Relaxed point defects in GaAl5O9 (P-3)

Each is one defect in a periodic cell, named by the atoms that it adds and removes. Nearby atoms may have rearranged, and its site needn't be the most stable one. Unless it was free, the lattice is the bulk crystal's, which may come from another functional.

One interstitial Cl atom (Al40ClGa8O72, charge -1), loosely relaxed in r2SCAN:
121
Lattice="9.5943 0 0 4.7971 8.3089 0 0 0 13.0755" pbc="T T T"
Cl 9.976 0.719 0.121
Al 4.773 2.783 0.236
Al 7.207 6.887 0.186
Al 11.958 6.917 0.25
Al 9.615 2.885 0.469
O 3.047 0.138 1.048
O 7.87 2.639 1.043
O 5.663 1.394 1.068
O 3.085 2.644 1.067
O 5.517 4.236 1.074
O 10.376 4.385 1.096
O 8.124 5.526 1.066
O 3.326 5.551 1.075
O 5.567 6.714 1.108
O 10.287 6.844 1.074
O 7.789 0.063 1.171
Al 4.734 0.015 1.915
Al 7.18 4.146 1.915
O 10.245 1.986 1.956
Al 2.442 4.192 1.989
Al 9.495 0.006 2.101
Al 7.116 1.358 2.402
Al 4.836 5.537 2.386
Al 9.599 5.57 2.399
Al 2.356 1.474 2.476
O 4.008 1.229 3.243
O 6.514 2.878 3.232
O 8.659 4.184 3.21
O 3.908 4.254 3.243
O 6.457 5.352 3.242
O 8.882 7.042 3.226
O 6.163 0.045 3.262
O 1.415 0.051 3.263
O 11.23 5.418 3.251
O 4.131 6.989 3.284
O 8.629 1.098 3.42
O 1.952 2.995 3.451
Ga 9.678 2.687 3.833
Ga 4.793 2.786 4.061
Ga 7.177 6.915 4.05
Ga 11.979 6.945 4.063
Al 7.234 4.122 4.613
Al 9.587 8.308 4.618
Al 2.414 4.182 4.711
Al 14.361 8.301 4.7
O 10.355 1.477 5.443
O 7.945 5.626 5.447
O 5.544 1.466 5.463
O 3.354 2.788 5.524
O 8.108 2.763 5.469
O 5.575 4.056 5.47
O 10.348 4.073 5.48
O 12.75 5.63 5.494
O 5.71 6.921 5.476
O 10.493 6.923 5.468
O 7.947 8.215 5.462
O 12.728 8.172 5.524
Al 2.412 1.39 6.317
Al 7.2 1.386 6.322
Al 4.818 5.522 6.322
Al 9.595 5.528 6.305
Al 9.595 2.778 6.683
Al 7.212 6.911 6.742
Al 4.814 2.757 6.759
Al 11.998 6.911 6.77
O 1.658 0.083 7.584
O 6.45 0.087 7.599
O 3.904 1.368 7.602
O 8.706 1.372 7.583
O 1.661 2.666 7.594
O 6.457 2.665 7.597
O 4.061 4.233 7.618
O 8.855 4.253 7.578
O 6.309 5.522 7.592
O 11.103 5.519 7.613
O 4.077 6.8 7.585
O 8.866 6.819 7.584
Al 7.209 4.141 8.423
Al 4.801 8.285 8.407
Al 9.616 8.296 8.429
Al 2.402 4.126 8.454
Ga 2.406 1.356 9.009
Ga 7.236 1.372 9.044
Ga 4.791 5.52 9.012
Ga 9.614 5.509 9
O 7.958 2.998 9.736
O 12.955 8.145 9.715
O 8.219 8.221 9.75
O 5.502 1.261 9.825
O 10.272 1.253 9.81
O 3.167 2.902 9.833
O 5.751 4.096 9.819
O 10.545 4.065 9.837
O 7.888 5.409 9.807
O 12.659 5.386 9.824
O 5.581 7.063 9.782
O 10.383 7.061 9.807
Al 7.242 6.888 10.589
Al 9.539 2.743 10.684
Al 4.812 2.761 10.658
Al 11.998 6.888 10.664
Al 7.198 4.139 11.137
Al 11.975 4.133 11.146
Al 9.616 8.267 11.11
Al 14.357 8.284 11.058
O 8.488 1.489 11.566
O 6.717 8.115 11.762
O 4.108 1.485 11.951
O 6.22 2.796 11.979
O 11.057 2.754 12.007
O 4.039 4.03 11.993
O 8.867 4.013 12.028
O 6.456 5.624 11.974
O 11.259 5.635 11.986
O 8.73 6.864 11.959
O 13.458 6.884 11.953
O 11.24 8.157 11.989
Al 2.494 1.34 12.693
Al 7.138 1.398 12.762
Al 4.792 5.524 12.829
Al 9.61 5.54 12.824

One interstitial Cl atom (Al40ClGa8O72, charge +1), loosely relaxed in r2SCAN:
121
Lattice="9.5943 0 0 4.7971 8.3089 0 0 0 13.0755" pbc="T T T"
Al 4.796 2.784 0.225
Al 9.586 2.781 0.226
Al 7.191 6.937 0.23
Al 11.975 6.939 0.222
O 0.919 1.386 1.038
O 3.135 2.664 1.035
O 10.305 4.308 1.019
O 3.316 5.566 1.037
O 3.12 0.123 1.068
O 7.911 0.117 1.056
O 5.714 1.409 1.069
O 7.933 2.674 1.059
O 5.524 4.277 1.063
O 8.113 5.57 1.064
O 5.528 6.826 1.058
O 10.318 6.839 1.069
Al 11.976 4.181 1.831
Al 4.779 0.026 1.916
Al 9.582 0.016 1.879
Al 7.192 4.183 1.89
Al 2.372 1.409 2.339
Al 7.187 1.39 2.347
Al 4.792 5.56 2.352
Al 9.577 5.584 2.359
O 11.201 2.97 3.036
O 1.43 0.063 3.234
O 6.208 0.094 3.226
O 8.803 1.215 3.183
O 4.008 1.251 3.23
O 6.562 2.899 3.205
O 3.813 4.243 3.155
O 8.61 4.266 3.208
O 6.412 5.388 3.224
O 11.211 5.436 3.201
O 4.103 7.042 3.207
O 8.909 7.066 3.249
Ga 4.864 2.817 3.926
Ga 9.493 2.804 3.959
Ga 11.956 6.983 4.021
Ga 7.191 6.92 4.059
Al 11.969 4.324 4.511
Al 4.74 8.204 4.547
Al 7.209 4.172 4.609
Al 9.595 8.301 4.642
Cl 2.18 2 5.105
O 3.583 3.051 5.32
O 10.08 1.353 5.443
O 8.091 2.777 5.444
O 10.333 4.068 5.43
O 12.75 5.668 5.437
O 12.717 8.194 5.436
O 5.547 1.475 5.462
O 5.623 4.09 5.472
O 7.962 5.586 5.474
O 5.714 6.901 5.455
O 10.511 6.911 5.459
O 8.032 8.06 5.617
Al 7.215 1.36 6.301
Al 4.796 5.521 6.308
Al 9.618 5.52 6.32
Al 4.912 2.786 6.744
Al 12.002 6.9 6.74
Al 2.574 1.022 6.825
Al 9.591 2.741 6.769
Al 7.222 6.757 6.769
O 6.471 0.062 7.605
O 8.707 1.341 7.609
O 6.509 2.651 7.608
O 4.058 4.21 7.59
O 8.869 4.212 7.612
O 6.291 5.465 7.622
O 11.112 5.484 7.584
O 4.062 6.797 7.596
O 8.882 6.778 7.649
O 4.029 1.384 7.678
O 1.685 2.547 7.685
O 6.448 8.207 7.728
Al 2.417 4.115 8.446
Al 7.223 4.119 8.473
Al 4.769 8.25 8.484
Al 9.659 8.257 8.497
Ga 7.21 1.365 9.017
Ga 4.805 5.506 9.022
Ga 9.611 5.505 9.025
Ga 2.377 1.398 9.3
O 7.967 2.92 9.829
O 5.769 4.074 9.827
O 10.57 4.068 9.822
O 7.874 5.409 9.831
O 12.667 5.409 9.819
O 10.37 7.067 9.835
O 8.169 8.236 9.849
O 12.953 8.231 9.826
O 5.495 1.248 9.852
O 10.229 1.248 9.865
O 3.199 2.947 9.856
O 5.548 7.057 9.86
Al 4.833 2.757 10.687
Al 9.577 2.773 10.689
Al 7.191 6.894 10.679
Al 12 6.906 10.669
Al 7.194 4.151 11.149
Al 2.406 4.165 11.154
Al 9.608 8.298 11.17
Al 14.378 8.292 11.17
O 4.058 1.495 11.977
O 8.847 1.499 11.988
O 6.269 2.766 11.989
O 11.067 2.762 11.971
O 4.075 4.049 11.984
O 8.859 4.046 11.974
O 6.457 5.65 11.987
O 11.247 5.659 11.973
O 8.663 6.917 11.985
O 13.453 6.918 11.984
O 6.469 8.202 11.977
O 11.265 8.199 11.989
Al 2.4 1.388 12.814
Al 7.194 1.389 12.813
Al 4.792 5.547 12.809
Al 9.587 5.544 12.808

One interstitial Cl atom (Al40ClGa8O72, charge +3), loosely relaxed in r2SCAN:
121
Lattice="9.5943 0 0 4.7971 8.3089 0 0 0 13.0755" pbc="T T T"
Al 4.805 2.785 0.199
Al 9.605 2.774 0.199
Al 11.994 6.931 0.198
Al 7.202 6.933 0.34
O 7.913 0.122 1.023
O 0.937 1.401 1.039
O 5.744 1.414 1.024
O 7.949 2.646 1.025
O 3.145 2.676 1.018
O 5.531 4.275 1.038
O 10.34 4.267 1.02
O 3.323 5.547 1.019
O 10.342 6.816 1.035
O 3.146 0.129 1.072
O 8.134 5.539 1.073
O 5.527 6.823 1.07
Al 9.542 0.032 1.849
Al 7.209 4.103 1.848
Al 4.854 0.045 1.851
Al 2.404 4.162 1.874
Al 2.447 1.462 2.325
Al 9.642 5.482 2.328
Al 4.718 5.551 2.324
Al 7.202 1.397 2.365
O 6.238 0.066 3.209
O 1.403 0.152 3.211
O 4.061 1.239 3.168
O 8.84 1.222 3.207
O 1.741 2.892 3.201
O 6.53 2.901 3.207
O 3.838 4.225 3.201
O 8.635 4.196 3.169
O 6.369 5.312 3.216
O 11.233 5.374 3.201
Cl 7.196 6.93 3.245
O 9.043 7.038 3.212
O 4.108 7.061 3.169
Ga 4.799 2.788 4.017
Ga 9.611 2.779 4.017
Ga 11.991 6.926 4.019
Al 9.548 0.011 4.602
Al 4.829 0.051 4.6
Al 7.225 4.118 4.604
Al 2.405 4.165 4.574
O 3.221 0.104 5.391
O 5.56 1.514 5.438
O 3.335 2.829 5.439
O 8.127 2.755 5.439
O 10.375 4.026 5.438
O 8.075 5.485 5.392
O 12.691 5.638 5.44
O 5.511 6.902 5.394
O 12.715 8.221 5.44
O 10.347 1.456 5.46
O 5.577 4.088 5.463
O 10.479 6.949 5.462
Ga 7.202 6.935 6.007
Al 7.201 1.394 6.28
Al 2.431 1.456 6.269
Al 4.737 5.541 6.272
Al 9.64 5.496 6.271
Al 4.813 2.784 6.713
Al 9.599 2.766 6.714
Al 11.988 6.939 6.714
O 1.651 0.015 7.615
O 6.469 0.108 7.581
O 3.885 1.411 7.612
O 8.681 1.401 7.58
O 1.667 2.671 7.577
O 6.454 2.671 7.581
O 4.065 4.27 7.58
O 8.874 4.257 7.612
O 11.075 5.548 7.579
O 6.371 5.583 7.618
O 4.047 6.822 7.613
O 8.783 6.889 7.616
Al 9.527 0.033 8.399
Al 4.86 0.059 8.398
Al 7.217 4.087 8.399
Al 2.404 4.163 8.411
Al 7.201 6.932 8.538
Ga 7.201 1.393 9.006
Ga 2.391 1.477 9.006
Ga 4.735 5.495 9.009
Ga 9.679 5.514 9.008
O 7.863 5.58 9.746
O 5.699 7.036 9.746
O 8.041 8.182 9.745
O 5.449 1.265 9.799
O 10.268 1.26 9.797
O 3.186 2.968 9.801
O 7.966 2.974 9.8
O 5.783 4.116 9.797
O 10.574 4.08 9.801
O 12.641 5.437 9.8
O 10.35 7.112 9.797
O 12.986 8.249 9.8
Al 4.803 2.778 10.648
Al 9.599 2.778 10.648
Al 11.999 6.932 10.647
Al 7.202 6.932 10.927
Al 4.84 0.006 11.137
Al 9.585 0.041 11.136
Al 7.181 4.134 11.137
Al 2.404 4.163 11.128
O 4.044 1.483 11.934
O 8.854 1.525 11.948
O 6.262 2.758 11.946
O 11.063 2.77 11.948
O 4.078 4.049 11.947
O 8.857 4.083 11.935
O 11.261 5.67 11.948
O 13.5 6.923 11.934
O 11.287 8.206 11.946
O 6.48 5.641 12.005
O 8.682 6.955 12.004
O 6.444 8.205 12.004
Al 2.398 1.409 12.792
Al 7.202 1.393 12.793
Al 4.793 5.535 12.79
Al 9.616 5.546 12.792

One interstitial Cl atom (Al40ClGa8O72, charge +5), loosely relaxed in r2SCAN:
121
Lattice="9.5943 0 0 4.7971 8.3089 0 0 0 13.0755" pbc="T T T"
Al 4.788 2.788 0.243
Al 7.183 6.906 0.243
Al 12.012 6.921 0.244
Al 9.594 2.769 0.264
O 3.112 0.116 1.047
O 5.739 1.4 1.047
O 10.335 6.791 1.047
O 7.94 0.108 1.08
O 0.929 1.394 1.094
O 3.132 2.666 1.081
O 7.938 2.651 1.093
O 5.52 4.258 1.079
O 10.318 4.261 1.093
O 8.115 5.531 1.08
O 3.325 5.552 1.079
O 5.544 6.806 1.079
Al 4.796 0 1.698
Al 0.01 0.002 1.887
Al 7.193 4.143 1.886
Al 11.984 4.161 1.886
Al 4.795 5.539 2.335
Al 2.39 1.406 2.361
Al 7.219 1.381 2.36
Al 9.578 5.519 2.359
O 6.265 0.005 3.164
O 4.058 1.262 3.168
O 3.794 4.273 3.235
O 6.394 5.303 3.234
O 4.202 7.04 3.236
O 8.865 7.033 3.166
O 1.491 0.073 3.281
O 8.828 1.2 3.258
O 6.513 2.826 3.281
O 1.742 2.89 3.259
O 8.616 4.217 3.258
O 11.183 5.406 3.277
Ga 4.75 2.865 3.927
Ga 7.133 6.835 3.927
Ga 12.098 6.912 3.928
Ga 9.593 2.77 3.999
Al 9.6 8.3 4.177
Al 9.601 0.017 4.585
Al 7.204 4.14 4.585
Al 11.975 4.154 4.584
O 5.55 4.033 5.449
O 12.705 5.643 5.448
O 3.267 0.038 5.468
O 5.589 1.317 5.463
O 10.3 1.479 5.477
O 3.358 2.762 5.482
O 8.118 2.804 5.477
O 10.359 4.029 5.475
O 7.922 5.687 5.48
O 5.729 6.951 5.451
O 10.341 6.961 5.457
O 12.703 8.177 5.479
Al 7.338 1.424 6.315
Al 2.289 1.495 6.314
Al 9.558 5.402 6.309
Al 4.794 5.545 6.299
Cl 4.79 0.014 6.537
Al 9.592 2.774 6.771
Al 4.837 2.921 6.755
Al 12.092 6.824 6.754
Al 7.052 6.887 6.76
O 1.687 0.138 7.592
O 4.06 1.343 7.601
O 8.662 1.365 7.621
O 6.466 2.629 7.59
O 1.684 2.669 7.622
O 4.03 4.283 7.595
O 8.838 4.285 7.619
O 6.269 5.508 7.594
O 11.031 5.551 7.59
O 4.085 6.835 7.592
O 8.797 7.001 7.609
O 11.131 8.284 7.612
Al 2.415 4.157 8.485
Al 7.184 4.171 8.485
Al 14.38 8.294 8.485
Al 9.598 8.301 8.896
Ga 2.289 1.394 9.147
Ga 7.255 1.471 9.142
Ga 9.638 5.44 9.141
Ga 4.795 5.54 9.071
O 10.187 1.268 9.835
O 3.209 2.9 9.788
O 7.995 3.005 9.834
O 10.596 4.034 9.835
O 5.772 4.092 9.812
O 12.648 5.417 9.812
O 7.876 5.482 9.79
O 5.562 7.11 9.811
O 12.9 8.234 9.792
O 5.522 1.272 9.903
O 10.334 7.037 9.907
O 8.128 8.301 9.903
Al 4.812 2.788 10.709
Al 9.592 2.769 10.736
Al 7.171 6.928 10.71
Al 12.001 6.9 10.711
Al 2.405 4.147 11.184
Al 7.196 4.165 11.183
Al 14.379 8.306 11.184
Al 4.796 0 11.372
O 4.054 1.516 12.023
O 8.846 1.502 11.992
O 6.274 2.776 11.989
O 11.065 2.756 11.99
O 4.07 4.046 11.976
O 8.869 4.05 11.991
O 11.259 5.64 11.991
O 6.451 5.657 11.976
O 8.65 6.908 12.023
O 13.461 6.913 11.976
O 6.45 8.2 11.989
O 11.277 8.192 12.023
Al 2.376 1.386 12.827
Al 7.206 1.401 12.826
Al 4.795 5.538 12.806
Al 9.602 5.52 12.826

One interstitial Cl atom (Al40ClGa8O72, atomic moments summing to 0.9 μB), loosely relaxed in r2SCAN:
121
Lattice="9.5943 0 0 4.7971 8.3089 0 0 0 13.0755" pbc="T T T"
Al 4.803 2.775 0.229
Al 7.194 6.885 0.213
Al 11.963 6.908 0.237
Al 9.586 2.979 0.32
Cl 0.483 0.757 0.389
O 3.069 0.133 1.049
O 7.903 2.638 1.029
O 10.365 4.436 1.049
O 5.698 1.388 1.062
O 3.126 2.642 1.056
O 5.529 4.218 1.08
O 3.326 5.532 1.073
O 8.116 5.533 1.069
O 5.545 6.678 1.133
O 10.291 6.862 1.059
O 7.806 0.026 1.173
O 10.384 2.178 1.803
Al 4.761 0.014 1.912
Al 7.196 4.132 1.917
Al 2.413 4.17 1.95
Al 14.235 8.099 2.135
Al 7.149 1.35 2.393
Al 4.824 5.449 2.399
Al 9.594 5.566 2.388
Al 2.39 1.435 2.466
O 1.394 0.042 3.224
O 4.022 1.213 3.24
O 6.53 2.859 3.233
O 3.864 4.191 3.246
O 8.663 4.174 3.203
O 11.218 5.38 3.246
O 8.889 7.036 3.225
O 6.19 0.038 3.262
O 8.729 1.103 3.332
O 6.451 5.334 3.25
O 4.112 6.901 3.332
O 1.862 2.931 3.435
Ga 9.617 2.715 3.99
Ga 7.178 6.911 4.046
Ga 4.804 2.759 4.066
Ga 11.951 6.909 4.079
Al 7.214 4.131 4.613
Al 9.585 8.296 4.617
Al 2.408 4.158 4.687
Al 14.368 8.294 4.713
O 7.941 5.618 5.449
O 5.539 1.46 5.46
O 10.343 1.461 5.469
O 3.337 2.772 5.508
O 8.11 2.755 5.452
O 5.561 4.047 5.464
O 10.339 4.056 5.484
O 12.73 5.613 5.497
O 5.71 6.914 5.472
O 10.488 6.914 5.468
O 7.939 8.207 5.451
O 12.724 8.178 5.5
Al 2.411 1.379 6.319
Al 7.191 1.377 6.316
Al 4.805 5.517 6.319
Al 9.587 5.524 6.312
Al 9.596 2.77 6.73
Al 7.205 6.909 6.743
Al 4.804 2.757 6.758
Al 11.991 6.906 6.77
O 1.656 0.082 7.583
O 6.445 0.084 7.595
O 3.898 1.368 7.598
O 8.693 1.37 7.582
O 1.661 2.668 7.599
O 6.457 2.668 7.588
O 4.054 4.233 7.614
O 8.846 4.246 7.588
O 6.299 5.52 7.589
O 11.089 5.519 7.613
O 4.066 6.809 7.584
O 8.858 6.819 7.587
Al 7.199 4.143 8.429
Al 4.802 8.291 8.406
Al 9.604 8.297 8.427
Al 2.4 4.135 8.451
Ga 2.407 1.367 9.004
Ga 7.215 1.377 9.015
Ga 4.791 5.525 9.005
Ga 9.604 5.521 9.006
O 12.953 8.19 9.746
O 5.491 1.27 9.812
O 10.267 1.267 9.785
O 3.163 2.914 9.835
O 7.952 2.976 9.763
O 5.754 4.102 9.816
O 10.549 4.079 9.833
O 7.876 5.422 9.812
O 12.662 5.405 9.823
O 5.573 7.07 9.777
O 10.376 7.073 9.809
O 8.199 8.236 9.769
Al 4.812 2.77 10.65
Al 7.22 6.911 10.606
Al 9.556 2.749 10.651
Al 12 6.908 10.657
Al 14.374 8.292 11.046
Al 11.982 4.149 11.138
Al 7.192 4.158 11.128
Al 9.621 8.287 11.1
O 8.637 1.503 11.693
O 6.6 8.163 11.787
O 4.117 1.492 11.946
O 6.246 2.791 11.971
O 11.046 2.763 12.013
O 4.05 4.035 11.987
O 8.865 4.066 11.996
O 6.451 5.644 11.983
O 11.261 5.662 11.972
O 8.687 6.915 11.962
O 13.478 6.92 11.978
O 11.259 8.182 11.973
Al 2.519 1.374 12.705
Al 7.165 1.397 12.768
Al 4.788 5.522 12.829
Al 9.604 5.6 12.81

One interstitial Cl atom (Al40ClGa8O72, charge +2, atomic moments summing to 0.9 μB), loosely relaxed in r2SCAN:
121
Lattice="9.5943 0 0 4.7971 8.3089 0 0 0 13.0755" pbc="T T T"
Al 4.792 2.78 0.201
Al 9.599 2.785 0.199
Al 12.002 6.939 0.204
Al 7.197 6.934 0.355
O 7.932 0.128 1.02
O 0.925 1.419 1.009
O 5.741 1.413 1.016
O 3.14 2.667 1.029
O 7.938 2.663 1.018
O 5.52 4.264 1.022
O 10.339 4.274 1.024
O 3.315 5.546 1.02
O 8.144 5.517 1.032
O 10.349 6.825 1.02
O 3.143 0.127 1.072
O 5.521 6.815 1.067
Al 4.849 0.056 1.856
Al 9.58 0.052 1.883
Al 7.181 4.109 1.859
Al 2.399 4.151 1.879
Al 9.648 5.512 2.332
Al 4.699 5.567 2.334
Al 2.406 1.418 2.381
Al 7.203 1.402 2.356
O 6.266 0.096 3.207
O 1.319 0.238 3.198
O 4.061 1.263 3.169
O 8.79 1.262 3.21
O 1.728 2.914 3.202
O 6.523 2.882 3.204
O 3.815 4.224 3.199
O 8.62 4.218 3.173
O 6.252 5.248 3.239
O 11.234 5.386 3.204
Cl 7.355 6.669 3.246
O 4.086 7.069 3.165
O 9.129 7.117 3.194
Ga 4.79 2.8 4.011
Ga 9.602 2.779 4.014
Ga 11.99 6.945 4.021
Al 9.592 0.022 4.549
Al 4.845 0.065 4.576
Al 7.2 4.096 4.597
Al 11.992 4.17 4.573
O 3.251 0.127 5.399
O 5.567 1.516 5.442
O 3.328 2.827 5.442
O 8.122 2.753 5.443
O 10.373 4.035 5.445
O 12.694 5.635 5.446
O 5.488 6.905 5.402
O 12.735 8.222 5.436
O 10.348 1.468 5.473
O 5.563 4.077 5.475
O 8.069 5.414 5.461
O 10.481 6.95 5.465
Ga 7.21 6.932 5.857
Al 7.21 1.385 6.273
Al 2.426 1.453 6.279
Al 4.741 5.54 6.285
Al 9.646 5.499 6.296
Al 4.816 2.78 6.71
Al 9.601 2.763 6.71
Al 11.996 6.942 6.704
O 1.65 0.035 7.615
O 6.472 0.106 7.583
O 3.894 1.416 7.617
O 8.684 1.4 7.587
O 1.668 2.678 7.586
O 6.457 2.669 7.586
O 8.887 4.239 7.634
O 4.061 4.262 7.586
O 11.087 5.549 7.585
O 6.352 5.565 7.626
O 4.04 6.822 7.62
O 8.806 6.88 7.617
Al 9.536 0.029 8.397
Al 4.858 0.054 8.396
Al 7.219 4.091 8.398
Al 2.407 4.163 8.414
Al 7.202 6.93 8.484
Ga 7.203 1.393 9.002
Ga 2.39 1.468 9.001
Ga 4.749 5.494 9.003
Ga 9.675 5.521 9.007
O 7.858 5.582 9.739
O 5.706 7.042 9.738
O 8.045 8.175 9.735
O 5.45 1.261 9.801
O 10.266 1.265 9.803
O 3.185 2.963 9.804
O 7.964 2.975 9.803
O 5.782 4.108 9.806
O 10.578 4.088 9.804
O 12.65 5.436 9.805
O 10.358 7.113 9.802
O 12.991 8.25 9.802
Al 4.801 2.773 10.653
Al 9.601 2.783 10.651
Al 12.006 6.933 10.652
Al 7.202 6.935 10.922
Al 4.841 0.004 11.141
Al 9.589 0.045 11.143
Al 7.178 4.133 11.141
Al 2.406 4.163 11.132
O 4.04 1.482 11.935
O 8.849 1.531 11.941
O 6.26 2.753 11.945
O 11.065 2.775 11.946
O 4.076 4.05 11.947
O 8.863 4.085 11.924
O 11.263 5.67 11.945
O 13.502 6.921 11.931
O 11.292 8.21 11.945
O 6.476 5.639 11.997
O 8.686 6.955 11.996
O 6.445 8.208 12.003
Al 2.392 1.411 12.819
Al 7.205 1.395 12.8
Al 4.798 5.535 12.802
Al 9.616 5.55 12.794

One interstitial Cl atom (Al40ClGa8O72, charge +4, atomic moments summing to 0.9 μB), loosely relaxed in r2SCAN:
121
Lattice="9.5943 0 0 4.7971 8.3089 0 0 0 13.0755" pbc="T T T"
Al 4.806 2.786 0.196
Al 9.606 2.773 0.195
Al 11.992 6.931 0.195
Al 7.202 6.934 0.333
O 7.909 0.12 1.025
O 0.94 1.399 1.042
O 5.745 1.418 1.026
O 7.951 2.643 1.026
O 3.148 2.675 1.018
O 5.531 4.279 1.043
O 10.336 4.265 1.019
O 3.322 5.551 1.018
O 10.338 6.814 1.039
O 3.141 0.119 1.086
O 8.127 5.549 1.088
O 5.538 6.824 1.085
Al 4.852 0.047 1.834
Al 9.541 0.032 1.832
Al 7.212 4.102 1.832
Al 2.404 4.163 1.867
Al 2.451 1.466 2.315
Al 9.641 5.475 2.317
Al 4.713 5.554 2.313
Al 7.202 1.396 2.359
O 1.412 0.141 3.213
O 6.231 0.061 3.207
O 4.057 1.232 3.176
O 8.847 1.22 3.205
O 1.744 2.889 3.199
O 6.53 2.909 3.206
O 3.839 4.229 3.199
O 8.631 4.201 3.178
O 6.376 5.326 3.217
O 11.229 5.373 3.198
O 9.025 7.035 3.214
O 4.116 7.062 3.178
Cl 7.197 6.928 3.37
Ga 4.793 2.791 4.009
Ga 9.617 2.782 4.01
Ga 11.991 6.919 4.011
Al 9.53 0.017 4.593
Al 4.844 0.064 4.593
Al 7.231 4.098 4.597
Al 2.405 4.164 4.569
O 3.219 0.094 5.388
O 5.561 1.522 5.435
O 8.132 2.75 5.435
O 3.338 2.829 5.436
O 10.376 4.024 5.436
O 5.584 4.1 5.45
O 8.066 5.495 5.391
O 12.69 5.64 5.437
O 5.522 6.905 5.391
O 10.468 6.946 5.448
O 12.708 8.218 5.436
O 10.353 1.444 5.451
Ga 7.203 6.936 6.095
Al 7.201 1.394 6.285
Al 2.426 1.467 6.273
Al 4.729 5.531 6.276
Al 9.653 5.493 6.274
Al 4.814 2.782 6.712
Al 9.597 2.766 6.712
Al 11.989 6.94 6.713
O 1.653 0.002 7.604
O 6.466 0.105 7.574
O 3.882 1.402 7.598
O 8.683 1.401 7.576
O 1.665 2.668 7.575
O 6.454 2.673 7.575
O 4.068 4.27 7.576
O 8.868 4.263 7.598
O 6.384 5.593 7.603
O 11.073 5.55 7.576
O 4.057 6.824 7.6
O 8.771 6.893 7.604
Al 9.527 0.035 8.404
Al 4.862 0.058 8.403
Al 7.215 4.086 8.403
Al 2.404 4.163 8.412
Al 7.201 6.932 8.566
Ga 7.201 1.393 9.01
Ga 2.392 1.48 9.014
Ga 4.732 5.494 9.016
Ga 9.682 5.511 9.015
O 7.867 5.581 9.745
O 5.698 7.032 9.745
O 8.039 8.184 9.744
O 5.447 1.266 9.794
O 10.269 1.255 9.792
O 3.19 2.97 9.796
O 7.968 2.976 9.795
O 5.787 4.119 9.793
O 10.574 4.077 9.796
O 12.638 5.439 9.796
O 10.345 7.114 9.792
O 12.986 8.247 9.795
Al 4.804 2.778 10.646
Al 9.6 2.777 10.646
Al 11.997 6.933 10.646
Al 7.201 6.933 10.935
Al 4.839 0.007 11.14
Al 9.583 0.041 11.14
Al 7.183 4.133 11.14
Al 2.404 4.163 11.129
O 4.044 1.482 11.936
O 8.854 1.525 11.947
O 6.262 2.759 11.946
O 11.062 2.77 11.947
O 4.079 4.049 11.946
O 8.857 4.084 11.937
O 11.26 5.67 11.946
O 13.5 6.924 11.935
O 11.286 8.205 11.945
O 6.481 5.64 12.009
O 8.682 6.956 12.007
O 6.442 8.204 12.008
Al 2.398 1.41 12.786
Al 7.201 1.393 12.786
Al 4.792 5.535 12.785
Al 9.618 5.547 12.786
